Relaxed structures: amorphous Si oxynitride with 38% N

A learned potential made each cell by melting and quenching, and DFT then relaxed it at 0 K.

A cell of the glass, with its volume free (N24O40Si38), relaxed in r2SCAN+rVV10:
102
Lattice="10.7265 0 0 0 10.7265 0 0 0 10.7265" pbc="T T T"
O 9.971 0.892 0.511
O 3.2 9.436 0.5
O 1.883 0.957 0.628
N 7.43 1.196 0.61
Si 3.704 7.888 0.595
O 4.953 2.639 0.821
O 5.324 8.04 0.769
Si 0.521 1.752 0.961
Si 9.592 5.772 0.994
O 9.201 9.32 0.951
N 1.668 4.63 1.13
O 8.005 6.127 1.055
Si 8.724 0.179 1.209
Si 6.65 5.263 1.368
Si 2.29 10.348 1.457
Si 6.313 2.131 1.617
N 10.707 6.947 1.566
O 9.654 4.332 1.823
O 0.96 9.5 1.836
N 2.877 7.216 1.932
Si 10.362 8.576 1.905
Si 1.516 6.057 1.958
N 7.003 3.691 2.106
Si 5.871 8.015 2.292
O 7.345 8.582 2.474
N 5.819 6.25 2.556
O 5.754 1.072 2.71
N 3.04 0.322 2.869
N 8.666 0.292 2.915
N 0.424 1.547 2.873
Si 8.5 4.013 2.913
O 4.959 9.166 3.084
Si 4.67 0.039 3.359
O 9.748 8.651 3.449
Si 8.311 9.426 3.464
Si 2.822 7.329 3.618
O 4.017 4.35 3.694
O 8.41 5.41 3.744
N 1.592 6.131 3.699
Si 1.888 1.244 3.787
Si 9.637 1.379 3.827
O 8.887 2.814 3.886
Si 5.03 5.58 3.929
O 2.234 8.713 4.229
O 2.32 2.669 4.367
O 4.155 6.88 4.46
O 7.571 9.669 4.833
O 4.783 0.369 4.946
Si 3.35 3.674 5.035
N 6.099 4.918 5.091
Si 7.548 5.78 5.055
Si 1.266 5.655 5.245
N 1.677 0.384 5.31
O 7.212 7.317 5.287
O 0.034 4.606 5.398
N 9.637 1.037 5.63
Si 2.126 9.475 5.616
O 2.544 4.836 5.865
Si 5.228 1.371 6.15
N 4.495 2.929 6.058
O 0.903 7.015 6.119
Si 7.453 8.811 6.222
N 6.842 2.125 6.269
Si 6.026 3.717 6.326
Si 0.336 0.487 6.387
N 8.322 5.153 6.43
O 0.608 9.461 6.534
O 3.167 8.774 6.598
Si 9.852 4.516 6.701
Si 8.19 1.144 6.815
N 8.999 8.037 6.847
Si 10.677 8.014 7.021
N 5.934 8.664 7.068
O 7.712 10.35 7.054
O 4.919 0.515 7.48
Si 8.487 6.546 7.492
Si 4.358 8.058 7.489
O 10.246 3.325 7.646
O 10.084 5.857 7.721
O 6.114 4.47 7.804
O 4.014 6.472 7.795
O 0.414 0.978 7.93
Si 5.599 9.946 8.219
N 8.589 1.58 8.565
O 0.426 7.827 8.608
Si 10.247 2.122 8.778
N 7.586 6.654 8.842
O 4.368 9.014 8.841
N 1.642 5.244 8.986
Si 6.619 5.398 9.014
Si 0.311 6.26 9.039
Si 3.276 5.646 9.053
O 6.048 2.382 9.306
O 3.891 4.136 9.364
O 6.567 10.508 9.37
Si 7.21 1.261 9.617
Si 5.127 3.433 10.148
N 0.36 2.755 10.193
N 10.197 5.406 10.2
O 3.439 6.786 10.187
Si 0.924 4.37 10.411
N 6.06 4.866 10.498

A cell of the glass, with its volume free (N24O38Si37), relaxed in r2SCAN+rVV10:
99
Lattice="10.5131 0 0 0 10.5131 0 0 0 10.5131" pbc="T T T"
Si 4.646 8.32 0.171
Si 0.574 8.862 0.232
Si 8.37 0.684 0.534
Si 3.131 3.54 0.486
N 1.957 10.018 0.544
O 4.579 4.14 0.834
N 8.471 6.753 0.898
O 8.09 9.64 0.867
O 9.83 1.227 1.093
O 7.311 1.767 1.058
Si 5.884 5.092 1.082
N 9.99 4.055 1.17
O 2.144 3.104 1.72
Si 8.844 8.327 1.668
N 10.449 8.569 1.708
N 4.106 8.657 1.742
N 7.268 4.433 1.834
Si 8.772 5.274 1.825
O 5.408 6.35 2.009
Si 2.869 9.82 2.001
Si 9.954 2.518 2.065
Si 7.161 2.804 2.36
N 3.517 0.827 2.567
Si 4.491 7.403 2.822
O 6.127 10.318 2.757
Si 2.418 2.067 2.9
N 5.768 2.559 3.146
O 8.696 2.616 3.065
N 7.995 8.227 3.153
Si 5.158 1.06 3.256
O 0.702 1.803 3.328
O 3.136 6.615 3.266
O 2.037 9.321 3.27
O 9.312 5.523 3.397
Si 6.67 9.158 3.732
O 2.86 2.96 4.135
N 5.334 8.12 4.165
O 10.088 9.361 4.437
Si 1.164 9.282 4.588
N 1.178 5.335 4.692
Si 2.346 6.6 4.671
Si 8.798 8.398 4.658
O 5.069 0.643 4.835
Si 9.945 5.635 4.916
Si 0.477 1.43 5.134
Si 1.992 3.902 5.136
O 1.364 7.798 5.139
N 7.546 9.519 5.192
O 9.433 1.191 5.389
N 1.593 0.161 5.568
N 9.109 7.006 5.678
Si 5.182 7.496 5.731
O 1.009 2.787 5.816
N 3.61 6.922 5.797
O 3.251 4.533 5.906
Si 8.269 0.241 6.088
O 9.727 4.53 6.101
O 6.554 6.881 6.204
Si 5.395 1.188 6.301
O 4.857 2.664 6.563
N 7.064 1.238 6.806
Si 7.951 6.701 7.035
Si 2.594 10.416 7.028
Si 3.968 3.838 7.147
N 4.383 0.097 7.151
O 9.098 9.93 7.236
Si 3.184 7.499 7.308
O 2.332 8.843 7.375
O 4.808 8.07 7.501
Si 9.243 4.283 7.629
N 7.74 5.077 7.6
O 9.053 2.701 7.867
O 2.63 3.356 7.908
O 4.954 4.805 7.965
O 2.528 6.341 8.174
Si 5.215 9.591 8.246
Si 7.691 1.92 8.267
N 2.025 0.641 8.427
O 6.798 9.63 8.408
Si 6.443 4.581 8.613
N 8.154 7.544 8.552
Si 8.548 9.283 8.631
Si 2.036 2.253 8.9
O 6.641 2.975 8.905
O 10.143 4.886 8.886
O 8.239 0.804 9.385
O 0.648 2.686 9.604
O 9.947 9.319 9.567
N 4.299 9.692 9.683
Si 2.386 6.396 9.814
Si 2.961 0.292 9.905
N 6.485 5.506 10.012
N 3.232 2.039 10.126
Si 7.404 6.944 10.056
O 1.26 7.492 10.104
Si 0.392 4.192 10.182
O 3.853 6.957 10.23
N 2.043 4.804 10.363
O 6.221 8.032 10.469

A cell of the glass, with its volume free (N24O40Si38), relaxed in r2SCAN+rVV10:
102
Lattice="10.9078 0 0 0 10.9078 0 0 0 10.9078" pbc="T T T"
Si 0.615 1.354 0.072
N 7.488 2.974 0.147
O 7.555 0.337 0.212
O 9.913 1.424 0.289
Si 7.43 9.654 0.282
Si 8.359 1.654 0.719
N 5.802 9.225 0.71
N 3.362 9.543 0.786
Si 6.915 4.456 0.892
O 8.844 9.078 0.931
N 8.366 5.37 1.01
N 10.521 6.812 1.21
O 1.298 2.037 1.41
O 1.668 4.816 1.466
Si 4.668 10.079 1.715
Si 0.997 6.201 2.046
Si 9.547 8.019 1.992
Si 2.369 9.053 2.039
O 3.633 2.943 2.114
Si 2.047 3.328 2.074
O 4.935 0.682 2.159
O 2.024 7.49 2.164
O 8.257 1.784 2.343
O 1.201 10.177 2.271
O 6.404 5.052 2.354
Si 7.851 5.851 2.564
N 8.052 7.532 2.786
O 7.487 10.307 3.032
Si 4.404 1.916 3.105
N 3.564 9.524 3.336
N 10.502 8.558 3.385
O 9.925 0.295 3.615
Si 8.358 0.728 3.554
O 1.686 3.479 3.639
Si 0.226 10.151 3.595
O 5.725 2.623 3.708
N 0.487 5.889 3.683
Si 7.378 8.814 3.703
O 8.544 5.114 3.852
O 5.842 8.48 4.015
N 3.474 1.358 4.465
Si 0.127 7.355 4.503
Si 0.934 4.516 4.623
Si 4.365 8.544 4.611
Si 2.984 10.626 4.668
O 3.833 7.058 4.923
N 1.272 10.48 4.924
N 7.828 1.404 5.045
O 8.179 9.113 5.083
Si 6.418 2.487 5.167
O 10.793 3.477 5.334
Si 7.927 5.247 5.328
O 1.436 7.844 5.357
O 7.354 6.755 5.584
O 9.923 7.151 5.638
N 6.88 3.995 5.802
N 1.851 5.209 5.872
Si 2.539 6.787 5.911
N 3.87 9.652 5.864
Si 8.519 7.824 6.017
Si 3.501 2.173 6.119
N 5.273 1.829 6.286
Si 0.894 0.21 6.495
N 10.276 1.01 6.589
Si 8.557 1.131 6.619
N 1.832 1.707 6.607
Si 0.244 2.545 6.619
O 8.896 5.053 6.659
O 3.584 3.636 6.887
Si 7.84 3.987 7.27
O 5.923 8.915 7.32
Si 2.624 4.877 7.387
O 8.375 2.501 7.483
N 8.564 8.519 7.512
Si 4.439 9.605 7.539
N 7.357 0.262 7.569
N 3.029 6.568 7.552
Si 5.849 1.187 7.748
O 1.185 10.14 7.743
O 10.794 3.478 7.885
Si 7.279 9.52 7.924
O 4.646 0.197 8.118
O 7.149 4.421 8.632
O 1.955 4.583 8.828
N 3.836 8.918 8.919
O 5.799 2.208 9.001
Si 2.959 7.431 9.078
Si 9.126 8.186 9.085
Si 0.606 3.814 9.297
Si 0.829 9.62 9.268
O 1.431 8.112 9.364
O 10.138 9.41 9.395
N 9.182 6.689 9.583
O 7.567 9.125 9.588
Si 6.481 3.44 9.742
O 1.078 2.378 9.833
O 10.601 4.576 10.38
O 1.09 10.798 10.401
N 3.729 6.959 10.5
Si 4.306 8.518 10.611
O 5.696 4.521 10.697
Si 9.668 5.853 10.888

A cell of the glass, with its volume free (N24O38Si37), relaxed in r2SCAN+rVV10:
99
Lattice="10.4685 0 0 0 10.4685 0 0 0 10.4685" pbc="T T T"
O 3.313 5.864 0.026
Si 5.026 0.904 0.266
O 9.016 9.731 0.431
Si 7.041 5.658 0.52
Si 9.701 6.207 0.536
O 2.538 8.21 0.542
N 3.529 1.781 0.565
Si 1.882 5.635 0.711
O 4.684 9.831 0.735
O 1.007 0.866 1.002
O 1.557 4.07 1.054
O 7.124 4.089 1.124
O 8.118 1.442 1.258
O 9.557 7.612 1.32
Si 0.019 3.596 1.406
N 5.723 1.816 1.59
Si 8.505 10.42 1.778
Si 7.171 2.634 1.855
N 9.586 5.046 1.903
N 7.036 6.599 1.988
O 1.629 6.52 2.07
Si 2.221 8.05 2.123
Si 4.122 1.98 2.18
Si 8.349 7.74 2.375
N 7.514 9.234 2.543
Si 0.663 0.633 2.601
N 10.465 2.43 2.62
N 1.644 9.488 2.745
O 9.656 0.016 2.892
O 3.602 7.815 2.941
O 3.854 0.684 3.087
O 3.878 3.251 3.07
O 7.846 2.844 3.37
O 4.798 5.5 3.51
Si 6.222 6.284 3.529
Si 9.116 5.493 3.601
Si 9.425 2.882 3.83
N 9.204 7.194 3.824
Si 2.707 10.288 3.813
N 1.484 0.954 4.146
Si 3.744 4.429 4.128
Si 6.831 9.169 4.111
O 2.152 4.648 4.248
N 5.786 7.814 4.281
N 7.433 5.432 4.398
O 6.222 0.134 4.535
Si 4.081 7.992 4.469
N 9.993 4.365 4.581
O 3.502 9.447 4.955
O 9.583 1.82 5.177
O 7.974 8.998 5.277
Si 1.077 4.349 5.448
Si 9.052 7.796 5.448
Si 0.744 1.324 5.547
O 3.346 6.953 5.473
O 4.183 4.096 5.656
O 10.454 8.498 5.837
Si 6.325 0.403 6.125
Si 7.535 5.27 6.124
O 7.942 3.653 6.165
N 1.303 2.803 6.284
O 5.422 1.671 6.455
Si 8.628 2.29 6.547
O 1.279 5.621 6.466
O 7.788 0.931 6.638
Si 2.482 6.689 6.844
N 8.493 6.677 6.759
O 5.755 9.575 6.942
N 0.846 0.336 6.961
Si 4.591 4.64 7.101
N 6.231 5.183 7.201
Si 0.559 9.059 7.26
O 1.872 8.065 7.484
O 3.25 1.391 7.594
Si 1.696 1.751 7.643
O 9.582 2.67 7.791
N 3.641 5.882 7.834
Si 4.762 1.777 7.934
N 4.847 3.416 8.342
Si 8.468 7.399 8.437
N 9.787 8.695 8.442
Si 5.79 9.319 8.564
Si 6.274 4.298 8.726
N 7.367 8.751 8.913
N 5.459 0.604 9.08
O 8.644 0.892 9.138
O 7.478 3.287 9.103
O 1.386 2.053 9.197
N 4.553 8.188 9.168
Si 8.907 2.484 9.275
Si 4.341 6.424 9.345
Si 8.733 9.759 9.325
O 2.585 10.252 9.579
N 5.793 5.564 9.825
N 8.391 6.202 9.877
O 0.628 6.056 10.2
Si 3.568 9.118 10.222
Si 2.114 1.153 10.36
O 9.756 3.151 10.455

A cell of the glass, with its volume free (N24O40Si38), relaxed in r2SCAN+rVV10:
102
Lattice="11.337 0 0 0 11.337 0 0 0 11.337" pbc="T T T"
Si 2.603 8.378 0.146
Si 5.627 9.207 0.295
N 8.506 2.263 0.432
O 4.082 8.81 0.449
N 1.29 9.468 0.359
N 11.227 2.759 0.531
N 6.008 10.849 0.599
O 10.727 0.002 0.777
O 9.079 8.019 0.913
Si 7.027 2.66 1.041
O 2.107 7.076 0.977
Si 5.215 0.991 1.06
N 3.631 0.823 1.247
O 6.415 8.143 1.179
O 6.842 4.242 1.387
Si 8.119 5.197 1.366
Si 0.644 10.442 1.526
Si 11.296 1.493 1.67
Si 10.772 3.852 1.842
O 0.408 5.152 1.863
Si 7.808 7.983 1.998
O 9.353 4.506 2.121
N 1.22 0.543 2.21
Si 1.438 6.348 2.26
O 7.782 6.41 2.349
N 6.214 1.806 2.416
Si 2.775 1.283 2.528
O 11.084 9.581 2.524
N 10.671 2.452 2.913
O 2.565 2.895 2.888
O 2.671 5.584 2.917
N 7.947 9.02 3.256
O 0.761 7.374 3.361
Si 2.681 4.233 3.784
Si 0.386 8.892 3.826
O 3.242 0.67 3.972
Si 6.503 2.185 4.026
O 8.1 2.225 4.216
O 1.715 9.733 4.219
Si 9.727 2.176 4.283
O 3.985 4.488 4.645
O 1.319 4.254 4.716
Si 7.452 9.246 4.738
O 10.125 0.687 4.81
O 10.602 9.217 4.946
Si 2.526 10.96 4.947
O 10.096 3.463 5.209
N 5.67 2.707 5.408
N 6.385 5.752 5.441
Si 9.903 10.591 5.537
Si 5.318 4.565 5.564
O 3.784 10.138 5.555
O 8.296 10.346 5.561
Si 0.051 4.331 5.665
N 6.19 8.593 5.666
N 1.454 0.53 5.98
O 10.892 5.841 6.016
O 8.499 7.194 6.157
Si 6.829 7.041 6.309
Si 4.93 9.466 6.457
O 3.046 2.491 6.703
Si 4.65 2.722 6.944
Si 1.563 1.992 6.996
Si 9.761 6.577 6.967
O 4.811 4.319 7.115
N 10.519 10.615 7.137
O 5.658 10.762 7.141
N 0.448 3.459 7.155
Si 0.805 11.089 7.379
O 4.103 8.609 7.598
O 10.459 7.877 7.684
O 1.749 9.853 7.776
O 6.644 7.319 7.952
N 9.413 5.259 8.071
Si 10.555 3.96 8.206
Si 9.935 9.364 8.151
O 8.309 9.493 8.164
O 1.076 1.115 8.304
N 5.066 1.931 8.361
Si 5.276 0.206 8.504
Si 3.057 9.354 8.622
Si 7.349 8.393 8.952
O 3.941 10.705 9.091
N 6.742 0.579 9.38
O 7.211 3.632 9.362
Si 6.264 2.252 9.646
N 9.901 3.491 9.618
Si 8.553 4.581 9.59
O 8.583 7.619 9.653
N 10.756 9.747 9.655
N 2.234 8.324 9.771
O 10.146 1.043 9.916
N 6.37 9.239 10.044
Si 0.555 8.66 10.31
O 11.009 7.291 10.63
Si 7.039 10.788 10.569
Si 10.031 10.964 10.609
Si 9.86 2.361 10.864
Si 9.392 7.128 10.942
O 8.565 10.523 10.995
N 8.665 5.544 11.056
N 5.776 2.236 11.28

A cell of the glass, with its volume free (N24O38Si37), relaxed in r2SCAN+rVV10:
99
Lattice="10.7213 0 0 0 10.7213 0 0 0 10.7213" pbc="T T T"
O 10.332 1.375 0.029
Si 8.819 1.801 0.415
N 4.756 2.035 0.411
N 8.649 3.504 0.403
N 2.218 7.971 0.541
N 6.032 4.928 0.587
N 3.744 10.463 0.563
Si 2.204 9.768 0.705
O 7.946 9.816 0.812
O 2.219 5.273 1.056
Si 5.461 6.489 1.086
O 6.778 7.454 1.241
N 2.016 2.449 1.272
O 8.636 5.778 1.423
O 9.701 8.044 1.37
Si 4.748 0.78 1.604
Si 2.584 6.689 1.748
Si 0.533 8.207 1.67
Si 9.094 4.295 1.814
Si 8.288 7.275 1.834
Si 1.6 4.001 1.892
O 1.123 9.698 1.962
N 8.529 1.365 2.108
Si 7.743 10.586 2.266
N 10.691 4.289 2.387
N 4.217 6.742 2.367
N 6.023 0.02 2.566
O 1.155 7.026 2.558
O 3.89 1.264 2.893
O 8.106 3.765 3.016
Si 2.496 2.092 3.07
O 2.569 3.763 3.206
O 8.063 7.42 3.41
O 8.602 9.833 3.463
Si 8.531 2.299 3.625
O 4.185 9.12 3.792
Si 4.153 7.5 3.962
Si 10.408 4.407 4.108
Si 5.363 10.184 4.145
N 1.616 1.371 4.218
O 2.638 7.192 4.427
O 9.332 5.575 4.464
Si 8.062 8.641 4.473
N 9.901 2.822 4.556
O 7.536 1.554 4.676
O 6.564 9.2 4.719
O 0.99 4.97 4.808
O 5.15 6.994 5.114
Si 0.403 1.752 5.222
Si 2.088 5.983 5.337
O 3.388 5.045 5.531
N 5.21 0.453 5.559
O 10.225 0.472 5.753
Si 8.694 6.072 5.861
Si 6.864 0.858 6.004
O 7.134 5.637 5.991
N 8.626 7.882 5.976
Si 5.855 6.487 6.487
O 1.456 6.735 6.634
N 0.65 2.6 6.763
N 7.932 10.416 6.78
Si 4.658 1.357 7.005
N 3.61 2.696 6.997
Si 3.72 4.433 6.987
N 9.489 5.102 7.047
Si 9.407 0.609 7.144
N 6.268 1.797 7.301
O 6.355 7.823 7.341
Si 7.736 8.753 7.286
Si 9.962 3.403 7.357
O 4.974 5.432 7.395
N 8.768 2.204 7.503
Si 2.022 2.82 7.766
N 2.215 4.508 7.864
Si 1.545 6.03 8.093
O 4.179 0.542 8.349
O 10.443 0.246 8.356
Si 7.34 2.174 8.541
Si 9.688 5.376 8.729
O 10.274 3.855 8.946
O 2.756 6.68 8.865
O 8.146 8.995 8.901
O 0.208 6.38 8.987
O 3.575 9.01 9.093
N 1.92 1.95 9.277
N 6.617 3.499 9.368
O 8.325 5.715 9.541
Si 0.606 0.834 9.599
Si 4.39 10.291 9.614
O 5.926 9.923 9.83
N 7.818 1.08 9.864
Si 3.321 7.669 9.9
O 3.731 3.853 9.995
Si 7.52 10.104 9.973
O 1.306 10.209 10.176
Si 7.501 4.561 10.385
Si 5.278 3.561 10.477
O 4.656 7.089 10.54
Si 2.998 2.467 10.597
